Relaxed surfaces of Mo2Ga2C (P63/mmc)

Miller indices refer to the conventional cell with roughly a = 3.0 Å, c = 18.0 Å. A slab's termination, or an adsorbate's site, needn't be the most stable one. Unless it was free, the lattice is the bulk crystal's, which may come from another functional.

A (0001) slab with CO added as an adsorbate (C9Ga16Mo16O), relaxed in RPBE with the first 20 atoms held:
42
Lattice="6.1559 0 0 -3.078 5.3312 0 0 0 30.3041" pbc="T T F"
Ga 1.539 0.889 5.977
Ga 4.617 0.889 5.977
Ga 0 3.554 5.977
Ga 3.078 3.554 5.977
Mo 0 1.777 8.185
Mo 3.078 1.777 8.185
Mo -1.539 4.443 8.185
Mo 1.539 4.443 8.185
C 0 0 9.349
C 3.078 0 9.349
C -1.539 2.666 9.349
C 1.539 2.666 9.349
Mo 1.539 0.889 10.516
Mo 4.617 0.889 10.516
Mo 0 3.554 10.516
Mo 3.078 3.554 10.516
Ga 0 1.777 12.648
Ga 3.078 1.777 12.648
Ga -1.539 4.443 12.648
Ga 1.539 4.443 12.648
Ga -0.005 1.78 15.156
Ga 3.078 1.774 15.156
Ga -1.536 4.445 15.156
Ga 1.539 4.443 15.156
Mo 1.544 0.886 17.29
Mo 4.615 0.887 17.286
Mo 0 3.557 17.286
Mo 3.082 3.552 17.288
C 3.067 0.006 18.46
C 1.549 2.664 18.462
C 4.61 2.67 18.458
C -3.072 5.324 18.462
Mo -0.003 1.779 19.612
Mo 1.525 4.451 19.618
Mo 3.088 1.778 19.652
Mo -1.534 4.433 19.652
Ga 2.973 3.615 21.747
Ga 1.502 0.91 21.79
Ga 4.713 0.899 21.824
Ga 0.039 3.466 21.824
C -0.923 2.31 23.429
O -0.957 2.33 24.608

A (0001) slab with CO added as an adsorbate (C9Ga16Mo16O), relaxed in RPBE with the first 20 atoms held:
42
Lattice="6.1559 0 0 -3.078 5.3312 0 0 0 30.3041" pbc="T T F"
Ga 1.539 0.889 5.977
Ga 4.617 0.889 5.977
Ga 0 3.554 5.977
Ga 3.078 3.554 5.977
Mo 0 1.777 8.185
Mo 3.078 1.777 8.185
Mo -1.539 4.443 8.185
Mo 1.539 4.443 8.185
C 0 0 9.349
C 3.078 0 9.349
C -1.539 2.666 9.349
C 1.539 2.666 9.349
Mo 1.539 0.889 10.516
Mo 4.617 0.889 10.516
Mo 0 3.554 10.516
Mo 3.078 3.554 10.516
Ga 0 1.777 12.648
Ga 3.078 1.777 12.648
Ga -1.539 4.443 12.648
Ga 1.539 4.443 12.648
Ga 0 1.777 15.155
Ga 3.078 1.777 15.158
Ga -1.539 4.443 15.155
Ga 1.539 4.443 15.155
Mo 1.537 0.888 17.289
Mo 4.619 0.888 17.289
Mo 0 3.554 17.289
Mo 3.078 3.556 17.289
C 0 0 18.46
C -1.535 2.668 18.461
C 1.535 2.668 18.461
C 0 5.327 18.461
Mo 0 1.769 19.633
Mo 3.078 1.777 19.602
Mo -1.546 4.446 19.633
Mo 1.546 4.446 19.633
Ga 1.563 0.903 21.841
Ga 4.593 0.903 21.841
Ga 3.078 3.526 21.841
Ga 0 3.554 21.785
C 0 0 23.378
O 0 0 24.56

A (0001) slab with CO added as an adsorbate (C9Ga16Mo16O), relaxed in RPBE with the first 20 atoms held:
42
Lattice="6.1559 0 0 -3.078 5.3312 0 0 0 30.3041" pbc="T T F"
Ga 1.539 0.889 5.977
Ga 4.617 0.889 5.977
Ga 0 3.554 5.977
Ga 3.078 3.554 5.977
Mo 0 1.777 8.185
Mo 3.078 1.777 8.185
Mo -1.539 4.443 8.185
Mo 1.539 4.443 8.185
C 0 0 9.349
C 3.078 0 9.349
C -1.539 2.666 9.349
C 1.539 2.666 9.349
Mo 1.539 0.889 10.516
Mo 4.617 0.889 10.516
Mo 0 3.554 10.516
Mo 3.078 3.554 10.516
Ga 0 1.777 12.648
Ga 3.078 1.777 12.648
Ga -1.539 4.443 12.648
Ga 1.539 4.443 12.648
Ga 0.003 1.774 15.155
Ga 3.076 1.776 15.157
Ga -1.541 4.447 15.155
Ga 1.546 4.446 15.157
Mo 1.531 0.884 17.293
Mo 4.625 0.888 17.29
Mo -0.001 3.554 17.277
Mo 3.082 3.562 17.29
C 0.007 0.004 18.462
C -1.529 2.671 18.46
C 1.525 2.668 18.46
C -0.004 5.318 18.46
Mo 3.077 1.777 19.595
Mo 1.546 4.447 19.614
Mo -0.004 1.776 19.651
Mo -1.542 4.44 19.651
Ga 1.536 0.887 21.732
Ga 0.04 3.577 21.702
Ga 4.483 0.955 21.895
Ga 3.068 3.405 21.895
C 2.53 1.461 23.483
O 2.508 1.448 24.662
